Relaxed structures: Fm-3m Ir(111) on Pnma Pd3B(010)

4 cells of Ir(111) on 1 of Pd3B(010), with [1-21] along [001]; the film is strained by +3.4% and +1.0% in the plane and −0.9% along its normal. The learned potential PET-MAD placed the film on the substrate, for up to three pairs of terminations. DFT then relaxed up to 6 Å on each side of the interface, with the rest of the substrate held and the rest of the film rigid, and the same atoms of each slab alone.

The interface (8 B, 24 Ir and 24 Pd atoms), relaxed in r2SCAN+rVV10:
56
Lattice="4.8517 0 0 0 5.4737 0 0 0 40.32" pbc="T T F"
Pd 0.831 1.691 6.715
Pd 1.579 4.426 6.716
Pd 3.222 2.488 7.944
Pd 4.047 5.225 7.948
B 2.094 0.587 8.019
B 0.325 3.324 8.024
Pd 0.865 1.747 9.389
Pd 1.558 4.485 9.39
Pd 3.289 0.953 10.419
Pd 3.986 3.689 10.419
Pd 0.762 0.208 11.788
B 4.537 2.125 11.788
Pd 1.664 2.945 11.788
B 2.741 4.862 11.788
Pd 3.272 0.985 13.148
Pd 4.005 3.722 13.148
Pd 0.847 1.752 14.232
Pd 1.579 4.489 14.232
B 2.111 0.612 15.592
Pd 3.188 2.529 15.592
B 0.315 3.348 15.592
Pd 4.09 5.266 15.592
Pd 0.872 1.782 16.968
Pd 1.569 4.518 16.961
Pd 3.3 0.991 17.98
Pd 4.007 3.734 17.977
B 4.614 2.117 19.223
B 2.759 4.863 19.29
Pd 0.862 0.203 19.502
Pd 1.653 2.948 19.474
Pd 3.398 1.014 20.641
Pd 3.994 3.72 20.642
Ir 0.513 1.022 22.74
Ir 2.918 2.421 22.814
Ir 0.574 3.776 22.814
Ir 2.936 5.1 22.833
Ir 2.114 1.032 24.939
Ir 4.556 2.394 24.927
Ir 4.555 5.141 24.935
Ir 2.134 3.763 24.976
Ir 3.733 1.034 27.127
Ir 1.299 2.397 27.135
Ir 3.747 3.77 27.13
Ir 1.3 5.137 27.138
Ir 0.487 1.031 29.331
Ir 2.913 2.4 29.331
Ir 0.487 3.768 29.331
Ir 2.913 5.136 29.331
Ir 2.097 1.031 31.513
Ir 4.523 2.399 31.513
Ir 2.097 3.767 31.513
Ir 4.523 5.136 31.513
Ir 3.701 1.029 33.642
Ir 1.275 2.397 33.642
Ir 3.701 3.765 33.642
Ir 1.275 5.134 33.642

The slab of Pnma Pd3B(010) alone (8 B and 24 Pd atoms), relaxed in r2SCAN+rVV10:
32
Lattice="4.8517 0 0 0 5.4737 0 0 0 28" pbc="T T F"
Pd 0.831 1.691 7.023
Pd 1.579 4.426 7.024
B 2.094 0.587 8.327
Pd 3.222 2.488 8.252
B 0.325 3.324 8.332
Pd 4.047 5.225 8.256
Pd 0.865 1.747 9.697
Pd 1.558 4.485 9.698
Pd 3.289 0.953 10.727
Pd 3.986 3.689 10.727
Pd 0.762 0.208 12.096
B 4.537 2.125 12.096
Pd 1.664 2.945 12.096
B 2.741 4.862 12.096
Pd 3.272 0.985 13.456
Pd 4.005 3.722 13.456
Pd 0.847 1.752 14.54
Pd 1.579 4.489 14.54
B 2.111 0.612 15.9
Pd 3.188 2.529 15.9
B 0.315 3.348 15.9
Pd 4.09 5.266 15.9
Pd 0.844 1.755 17.256
Pd 1.581 4.492 17.256
Pd 3.275 0.989 18.315
Pd 4.002 3.726 18.315
Pd 0.786 0.228 19.717
B 4.533 2.132 19.685
Pd 1.638 2.965 19.716
B 2.743 4.869 19.684
Pd 3.263 1.014 20.985
Pd 4.012 3.751 20.985

The strained slab of Fm-3m Ir(111) alone (24 Ir atoms), relaxed in r2SCAN+rVV10:
24
Lattice="4.8517 0 0 0 5.4737 0 0 0 24" pbc="T T F"
Ir 0.567 1.048 6.596
Ir 2.993 2.417 6.596
Ir 0.567 3.785 6.596
Ir 2.993 5.154 6.596
Ir 2.156 1.049 8.732
Ir 4.582 2.417 8.732
Ir 2.156 3.785 8.732
Ir 4.582 5.154 8.732
Ir 3.768 1.049 10.91
Ir 1.343 2.417 10.91
Ir 3.768 3.786 10.91
Ir 1.343 5.154 10.91
Ir 0.527 1.05 13.11
Ir 2.953 2.418 13.11
Ir 0.527 3.787 13.11
Ir 2.953 5.155 13.11
Ir 2.137 1.049 15.292
Ir 4.563 2.418 15.292
Ir 2.137 3.786 15.292
Ir 4.563 5.154 15.292
Ir 3.741 1.047 17.421
Ir 1.315 2.416 17.421
Ir 3.741 3.784 17.421
Ir 1.315 5.152 17.421
